Relaxed structures from a DFT study of H2O adsorbed on Si-terminated NbSi2(10-12)

They can include metastable forms and reference structures, such as a clean host or a free molecule. Learned potentials proposed many of the starting structures, and made any amorphous part.

A slab (H2Nb27OSi60), relaxed in rev-vdW-DF2 with the first 45 atoms held:
90
Lattice="14.3393 0 0 -4.658 10.7008 0 0 0 22.5" pbc="T T F"
Si 10.837 1.617 6
Si 6.56 2.243 6.037
Si -0.275 5.184 6
Si 9.787 5.81 6.037
Si 2.952 8.751 6
Si -1.325 9.377 6.037
Si 13.782 0.504 6.487
Si 2.67 4.071 6.487
Si 5.897 7.638 6.487
Nb 8.364 0.541 6.881
Si 4.105 1.081 6.863
Nb 11.592 4.108 6.881
Si 7.332 4.648 6.863
Nb 0.479 7.674 6.881
Si 10.559 8.215 6.863
Nb 0.284 2.986 7.313
Nb 3.511 6.553 7.313
Nb 6.738 10.12 7.313
Nb 1.702 0.082 7.744
Nb 4.929 3.648 7.744
Nb 8.156 7.215 7.744
Si 9.119 3.031 7.763
Si -1.993 6.598 7.763
Si 1.234 10.165 7.763
Si 12.238 1.901 8.138
Si 1.126 5.468 8.138
Si 4.353 9.035 8.138
Si 6.803 2.023 8.588
Si 2.526 2.649 8.626
Si 10.03 5.59 8.588
Si 5.753 6.216 8.626
Si -1.082 9.157 8.588
Si 8.981 9.783 8.626
Si 9.748 0.911 9.076
Si -1.364 4.478 9.076
Si 1.863 8.045 9.076
Nb 4.331 0.947 9.47
Si 0.071 1.487 9.451
Nb 7.558 4.514 9.47
Si 3.298 5.054 9.451
Nb 10.785 8.081 9.47
Si 6.525 8.621 9.451
Nb 10.589 3.393 9.901
Nb -0.523 6.96 9.901
Nb 2.704 10.526 9.901
Nb 12.008 0.493 10.309
Si 5.084 3.436 10.318
Nb 0.894 4.064 10.311
Si 8.31 6.992 10.319
Nb 4.118 7.63 10.314
Si -2.8 10.558 10.321
Si 8.223 2.306 10.706
Si 11.447 5.87 10.706
Si 0.336 9.433 10.746
Si 2.729 2.437 11.246
Si 12.839 3.067 11.18
Si 1.715 6.654 11.199
Si 4.95 10.201 11.178
Si 5.957 6.005 11.255
Si 9.184 9.569 11.257
Si 5.722 1.349 11.673
Si 8.933 4.896 11.709
Si -2.153 8.46 11.717
Nb 0.315 1.384 12.035
Nb 3.541 4.954 12.028
Nb 6.768 8.521 12.035
Si 10.464 1.899 12.209
Si -0.637 5.466 12.214
Si 2.57 9.042 12.237
Nb 3.357 0.223 12.408
Nb 6.586 3.78 12.405
Nb 9.811 7.34 12.394
Si 12.271 0.223 12.946
Nb 7.973 0.897 12.862
Si 1.167 3.765 12.947
Nb 11.191 4.442 12.858
Si 4.385 7.368 12.948
Nb 0.094 8.022 12.959
Si 4.204 2.647 13.199
Si 7.429 6.207 13.21
Si -3.663 9.77 13.203
Si 12.8 2.588 13.573
Si 8.918 3.297 13.603
Si 1.715 6.11 13.574
Si -2.238 6.816 13.564
Si 4.938 9.749 13.574
Si 1.032 10.534 13.573
O 0.042 8.373 15.376
H -0.61 9.08 15.554
H -0.331 7.56 15.772

A slab (H2Nb27OSi60), relaxed in rev-vdW-DF2 with the first 45 atoms held:
90
Lattice="14.3393 0 0 -4.658 10.7008 0 0 0 22.5" pbc="T T F"
Si 10.837 1.617 6
Si 6.56 2.243 6.037
Si -0.275 5.184 6
Si 9.787 5.81 6.037
Si 2.952 8.751 6
Si -1.325 9.377 6.037
Si 13.782 0.504 6.487
Si 2.67 4.071 6.487
Si 5.897 7.638 6.487
Nb 8.364 0.541 6.881
Si 4.105 1.081 6.863
Nb 11.592 4.108 6.881
Si 7.332 4.648 6.863
Nb 0.479 7.674 6.881
Si 10.559 8.215 6.863
Nb 0.284 2.986 7.313
Nb 3.511 6.553 7.313
Nb 6.738 10.12 7.313
Nb 1.702 0.082 7.744
Nb 4.929 3.648 7.744
Nb 8.156 7.215 7.744
Si 9.119 3.031 7.763
Si -1.993 6.598 7.763
Si 1.234 10.165 7.763
Si 12.238 1.901 8.138
Si 1.126 5.468 8.138
Si 4.353 9.035 8.138
Si 6.803 2.023 8.588
Si 2.526 2.649 8.626
Si 10.03 5.59 8.588
Si 5.753 6.216 8.626
Si -1.082 9.157 8.588
Si 8.981 9.783 8.626
Si 9.748 0.911 9.076
Si -1.364 4.478 9.076
Si 1.863 8.045 9.076
Nb 4.331 0.947 9.47
Si 0.071 1.487 9.451
Nb 7.558 4.514 9.47
Si 3.298 5.054 9.451
Nb 10.785 8.081 9.47
Si 6.525 8.621 9.451
Nb 10.589 3.393 9.901
Nb -0.523 6.96 9.901
Nb 2.704 10.526 9.901
Nb 12.008 0.492 10.314
Si 5.082 3.418 10.32
Nb 0.893 4.058 10.308
Si 8.333 6.994 10.347
Nb 4.114 7.629 10.305
Si -2.803 10.555 10.322
Si 8.222 2.305 10.71
Si 11.436 5.876 10.72
Si 0.336 9.437 10.706
Si 12.83 3.073 11.184
Si 5.93 5.975 11.194
Si 1.725 6.634 11.175
Si 4.947 10.212 11.186
Si 2.725 2.428 11.254
Si 9.174 9.547 11.27
Si 5.715 1.321 11.705
Si 8.924 4.905 11.74
Si -2.181 8.437 11.718
Nb 0.31 1.391 12.029
Nb 3.533 4.946 12.032
Nb 6.741 8.507 12.034
Si 10.457 1.899 12.21
Si -0.641 5.455 12.204
Si 2.578 9.032 12.207
Nb 3.371 0.202 12.399
Nb 6.58 3.76 12.404
Nb 9.796 7.343 12.505
Nb 7.966 0.885 12.866
Si 1.158 3.791 12.947
Nb 11.195 4.446 12.864
Si 4.385 7.342 12.938
Nb 0.087 8.017 12.86
Si 12.254 0.206 12.952
Si 4.211 2.634 13.201
Si 7.279 6.196 13.172
Si -3.617 9.838 13.166
Si 12.783 2.562 13.575
Si 8.926 3.282 13.607
Si 1.706 6.167 13.568
Si -2.142 6.829 13.599
Si 4.878 9.699 13.578
Si 1.042 10.426 13.602
O 9.252 7.476 14.895
H 8.481 8.078 14.965
H 9.995 7.923 15.351

A slab (H2Nb27OSi60), relaxed in rev-vdW-DF2 with the first 45 atoms held:
90
Lattice="14.3393 0 0 -4.658 10.7008 0 0 0 22.5" pbc="T T F"
Si 10.837 1.617 6
Si 6.56 2.243 6.037
Si -0.275 5.184 6
Si 9.787 5.81 6.037
Si 2.952 8.751 6
Si -1.325 9.377 6.037
Si 13.782 0.504 6.487
Si 2.67 4.071 6.487
Si 5.897 7.638 6.487
Nb 8.364 0.541 6.881
Si 4.105 1.081 6.863
Nb 11.592 4.108 6.881
Si 7.332 4.648 6.863
Nb 0.479 7.674 6.881
Si 10.559 8.215 6.863
Nb 0.284 2.986 7.313
Nb 3.511 6.553 7.313
Nb 6.738 10.12 7.313
Nb 1.702 0.082 7.744
Nb 4.929 3.648 7.744
Nb 8.156 7.215 7.744
Si 9.119 3.031 7.763
Si -1.993 6.598 7.763
Si 1.234 10.165 7.763
Si 12.238 1.901 8.138
Si 1.126 5.468 8.138
Si 4.353 9.035 8.138
Si 6.803 2.023 8.588
Si 2.526 2.649 8.626
Si 10.03 5.59 8.588
Si 5.753 6.216 8.626
Si -1.082 9.157 8.588
Si 8.981 9.783 8.626
Si 9.748 0.911 9.076
Si -1.364 4.478 9.076
Si 1.863 8.045 9.076
Nb 4.331 0.947 9.47
Si 0.071 1.487 9.451
Nb 7.558 4.514 9.47
Si 3.298 5.054 9.451
Nb 10.785 8.081 9.47
Si 6.525 8.621 9.451
Nb 10.589 3.393 9.901
Nb -0.523 6.96 9.901
Nb 2.704 10.526 9.901
Nb 12.006 0.498 10.311
Si 5.083 3.425 10.318
Nb 0.89 4.063 10.314
Si 8.313 6.991 10.321
Nb 4.122 7.627 10.309
Si -2.801 10.57 10.318
Si 8.22 2.303 10.706
Si 11.448 5.866 10.746
Si 0.338 9.44 10.706
Si 12.827 3.086 11.199
Si 1.723 6.634 11.178
Si 9.183 9.571 11.246
Si 4.954 10.201 11.18
Si 2.729 2.438 11.255
Si 5.956 6.002 11.256
Si 5.706 1.329 11.709
Si 8.96 4.892 11.718
Si -2.163 8.483 11.673
Nb 0.314 1.387 12.028
Nb 3.541 4.954 12.035
Nb 6.769 8.518 12.035
Si 10.475 1.899 12.214
Si -0.657 5.475 12.238
Si 2.579 9.033 12.209
Nb 3.359 0.213 12.405
Nb 6.584 3.773 12.394
Nb 9.812 7.357 12.409
Si 12.28 0.199 12.947
Nb 7.964 0.875 12.858
Si 1.158 3.801 12.948
Si 4.386 7.357 12.945
Nb 0.088 8.031 12.862
Nb 11.206 4.455 12.959
Si 4.201 2.64 13.21
Si 7.449 6.203 13.203
Si -3.681 9.781 13.199
Si 12.828 2.546 13.574
Si 8.874 3.249 13.565
Si 1.71 6.182 13.574
Si -2.195 6.967 13.573
Si 4.916 9.723 13.573
Si 1.033 10.431 13.603
O 11.142 4.805 15.375
H 10.506 5.529 15.548
H 10.74 4 15.759

A slab (H2Nb27OSi60), relaxed in rev-vdW-DF2 with the first 45 atoms held:
90
Lattice="14.3393 0 0 -4.658 10.7008 0 0 0 22.5" pbc="T T F"
Si 10.837 1.617 6
Si 6.56 2.243 6.037
Si -0.275 5.184 6
Si 9.787 5.81 6.037
Si 2.952 8.751 6
Si -1.325 9.377 6.037
Si 13.782 0.504 6.487
Si 2.67 4.071 6.487
Si 5.897 7.638 6.487
Nb 8.364 0.541 6.881
Si 4.105 1.081 6.863
Nb 11.592 4.108 6.881
Si 7.332 4.648 6.863
Nb 0.479 7.674 6.881
Si 10.559 8.215 6.863
Nb 0.284 2.986 7.313
Nb 3.511 6.553 7.313
Nb 6.738 10.12 7.313
Nb 1.702 0.082 7.744
Nb 4.929 3.648 7.744
Nb 8.156 7.215 7.744
Si 9.119 3.031 7.763
Si -1.993 6.598 7.763
Si 1.234 10.165 7.763
Si 12.238 1.901 8.138
Si 1.126 5.468 8.138
Si 4.353 9.035 8.138
Si 6.803 2.023 8.588
Si 2.526 2.649 8.626
Si 10.03 5.59 8.588
Si 5.753 6.216 8.626
Si -1.082 9.157 8.588
Si 8.981 9.783 8.626
Si 9.748 0.911 9.076
Si -1.364 4.478 9.076
Si 1.863 8.045 9.076
Nb 4.331 0.947 9.47
Si 0.071 1.487 9.451
Nb 7.558 4.514 9.47
Si 3.298 5.054 9.451
Nb 10.785 8.081 9.47
Si 6.525 8.621 9.451
Nb 10.589 3.393 9.901
Nb -0.523 6.96 9.901
Nb 2.704 10.526 9.901
Nb 12.007 0.492 10.313
Si 5.081 3.417 10.321
Nb 0.893 4.058 10.308
Si 8.334 6.994 10.347
Nb 4.114 7.63 10.305
Si -2.803 10.551 10.325
Si 8.222 2.304 10.71
Si 11.434 5.879 10.723
Si 0.335 9.437 10.707
Si 12.832 3.069 11.18
Si 5.93 5.974 11.194
Si 1.725 6.635 11.176
Si 4.946 10.211 11.186
Si 2.726 2.427 11.254
Si 9.17 9.543 11.261
Si 5.711 1.32 11.706
Si 8.924 4.903 11.742
Si -2.185 8.438 11.727
Nb 0.309 1.387 12.029
Nb 3.533 4.946 12.031
Nb 6.741 8.51 12.035
Si 10.456 1.899 12.214
Si -0.636 5.45 12.193
Si 2.578 9.032 12.209
Nb 3.365 0.2 12.406
Nb 6.579 3.759 12.405
Nb 9.798 7.339 12.503
Nb 7.965 0.886 12.867
Si 1.16 3.79 12.947
Nb 11.198 4.442 12.861
Si 4.383 7.347 12.937
Nb 0.088 8.016 12.86
Si 12.256 0.204 12.953
Si 4.208 2.635 13.203
Si 7.279 6.203 13.167
Si -3.648 9.828 13.17
Si 12.786 2.561 13.572
Si 8.926 3.288 13.612
Si 1.706 6.165 13.569
Si -2.126 6.81 13.596
Si 4.886 9.707 13.579
Si 1.04 10.427 13.602
O 9.443 7.317 14.963
H 8.504 7.538 15.14
H 9.562 6.397 15.275

A slab (H2Nb27OSi60), relaxed in rev-vdW-DF2 with the first 45 atoms held:
90
Lattice="14.3393 0 0 -4.658 10.7008 0 0 0 22.5" pbc="T T F"
Si 10.837 1.617 6
Si 6.56 2.243 6.037
Si -0.275 5.184 6
Si 9.787 5.81 6.037
Si 2.952 8.751 6
Si -1.325 9.377 6.037
Si 13.782 0.504 6.487
Si 2.67 4.071 6.487
Si 5.897 7.638 6.487
Nb 8.364 0.541 6.881
Si 4.105 1.081 6.863
Nb 11.592 4.108 6.881
Si 7.332 4.648 6.863
Nb 0.479 7.674 6.881
Si 10.559 8.215 6.863
Nb 0.284 2.986 7.313
Nb 3.511 6.553 7.313
Nb 6.738 10.12 7.313
Nb 1.702 0.082 7.744
Nb 4.929 3.648 7.744
Nb 8.156 7.215 7.744
Si 9.119 3.031 7.763
Si -1.993 6.598 7.763
Si 1.234 10.165 7.763
Si 12.238 1.901 8.138
Si 1.126 5.468 8.138
Si 4.353 9.035 8.138
Si 6.803 2.023 8.588
Si 2.526 2.649 8.626
Si 10.03 5.59 8.588
Si 5.753 6.216 8.626
Si -1.082 9.157 8.588
Si 8.981 9.783 8.626
Si 9.748 0.911 9.076
Si -1.364 4.478 9.076
Si 1.863 8.045 9.076
Nb 4.331 0.947 9.47
Si 0.071 1.487 9.451
Nb 7.558 4.514 9.47
Si 3.298 5.054 9.451
Nb 10.785 8.081 9.47
Si 6.525 8.621 9.451
Nb 10.589 3.393 9.901
Nb -0.523 6.96 9.901
Nb 2.704 10.526 9.901
Nb 12.005 0.494 10.308
Si 5.097 3.434 10.329
Nb 0.894 4.064 10.312
Si 8.315 6.995 10.322
Nb 4.121 7.628 10.306
Si -2.809 10.553 10.314
Si 8.226 2.303 10.71
Si 11.446 5.871 10.71
Si 0.341 9.427 10.702
Si 12.838 3.072 11.184
Si 1.718 6.637 11.17
Si 4.948 10.205 11.183
Si 2.69 2.43 11.267
Si 5.959 6 11.256
Si 9.18 9.569 11.27
Si 5.745 1.296 11.679
Si 8.937 4.899 11.71
Si -2.18 8.451 11.705
Nb 0.313 1.383 12.045
Nb 3.536 4.971 12.023
Nb 6.761 8.515 12.036
Si 10.464 1.904 12.212
Si -0.657 5.475 12.225
Si 2.573 9.046 12.226
Nb 3.368 0.19 12.364
Nb 6.597 3.768 12.411
Nb 9.809 7.34 12.412
Si 12.258 0.221 12.944
Nb 7.968 0.893 12.873
Si 1.148 3.834 12.937
Nb 11.194 4.455 12.866
Si 4.376 7.373 12.941
Nb 0.077 8.03 12.864
Si 4.243 2.686 13.146
Si 7.424 6.203 13.216
Si -3.648 9.774 13.209
Si 12.786 2.58 13.577
Si 8.927 3.301 13.604
Si 1.757 6.24 13.571
Si -2.196 6.869 13.611
Si 4.928 9.739 13.578
Si 1.011 10.453 13.607
H 2.524 2.471 15.092
O 3.502 2.501 15.21
H 3.762 1.588 15.46
